Relaxed structures: In2Ga3P3S3

In In2Ga3P3S3, a fraction x of the Ga atoms was replaced by Al. Every composition used one cell of 11 atoms with 3 of these sites, and the atoms and the lattice relaxed.

In2Ga3P3S3 (Pmm2), relaxed in PBEsol (VASP):
{"group": "Pmm2", "cell": {"a": 3.879, "b": 11.85, "c": 5.448}, "sites": [["Ga", "1a", 0, 0, 0.0164], ["Ga", "2h", 0.5, 0.1601, 0.5121], ["In", "2g", 0, 0.3377, 0.0001], ["P", "1c", 0.5, 0, 0.7692], ["P", "2g", 0, 0.1611, 0.266], ["S", "1b", 0, 0.5, 0.2609], ["S", "2h", 0.5, 0.3327, 0.7062]]}

In2Ga3P3S3 (Pmm2), relaxed in vdW-DF (SIESTA):
{"group": "Pmm2", "cell": {"a": 4.017, "b": 12.255, "c": 5.65}, "sites": [["Ga", "1a", 0, 0, 0.0163], ["Ga", "2h", 0.5, 0.1591, 0.5108], ["In", "2g", 0, 0.338, 0.0011], ["P", "1c", 0.5, 0, 0.7691], ["P", "2g", 0, 0.161, 0.2654], ["S", "1b", 0, 0.5, 0.2586], ["S", "2h", 0.5, 0.3315, 0.7083]]}

In2AlGa2P3S3 (Pmm2), relaxed in PBEsol (VASP):
{"group": "Pmm2", "cell": {"a": 3.886, "b": 11.856, "c": 5.462}, "sites": [["Al", "1a", 0, 0, 0.0157], ["Ga", "2h", 0.5, 0.1607, 0.5117], ["In", "2g", 0, 0.3378, 0.0002], ["P", "1c", 0.5, 0, 0.7678], ["P", "2g", 0, 0.1615, 0.2663], ["S", "1b", 0, 0.5, 0.2602], ["S", "2h", 0.5, 0.3327, 0.7076]]}

In2AlGa2P3S3 (Pmm2), relaxed in vdW-DF (SIESTA):
{"group": "Pmm2", "cell": {"a": 4.009, "b": 12.231, "c": 5.636}, "sites": [["Al", "1a", 0, 0, 0.0154], ["Ga", "2h", 0.5, 0.1586, 0.5109], ["In", "2g", 0, 0.3377, 0.0014], ["P", "1c", 0.5, 0, 0.7737], ["P", "2g", 0, 0.1594, 0.2636], ["S", "1b", 0, 0.5, 0.2596], ["S", "2h", 0.5, 0.3317, 0.7072]]}

In2Al2GaP3S3 (Pmm2), relaxed in PBEsol (VASP):
{"group": "Pmm2", "cell": {"a": 3.893, "b": 11.838, "c": 5.45}, "sites": [["Al", "2h", 0.5, 0.163, 0.5139], ["Ga", "1a", 0, 0, 0.0147], ["In", "2g", 0, 0.3369, 0.0004], ["P", "1c", 0.5, 0, 0.7671], ["P", "2g", 0, 0.1609, 0.2669], ["S", "1b", 0, 0.5, 0.2589], ["S", "2h", 0.5, 0.3333, 0.706]]}

In2Al3P3S3 (Pmm2), relaxed in PBEsol (VASP):
{"group": "Pmm2", "cell": {"a": 3.898, "b": 11.839, "c": 5.466}, "sites": [["Al", "1a", 0, 0, 0.0145], ["Al", "2h", 0.5, 0.1633, 0.5136], ["In", "2g", 0, 0.3369, 0.0002], ["P", "1c", 0.5, 0, 0.7662], ["P", "2g", 0, 0.1613, 0.2673], ["S", "1b", 0, 0.5, 0.258], ["S", "2h", 0.5, 0.3331, 0.7071]]}

In2Al3P3S3 (Pmm2), relaxed in vdW-DF (SIESTA):
{"group": "Pmm2", "cell": {"a": 3.996, "b": 12.169, "c": 5.61}, "sites": [["Al", "1a", 0, 0, 0.0132], ["Al", "2h", 0.5, 0.1605, 0.5126], ["In", "2g", 0, 0.3355, 0.0027], ["P", "1c", 0.5, 0, 0.7674], ["P", "2g", 0, 0.1585, 0.2689], ["S", "1b", 0, 0.5, 0.2576], ["S", "2h", 0.5, 0.3293, 0.7043]]}
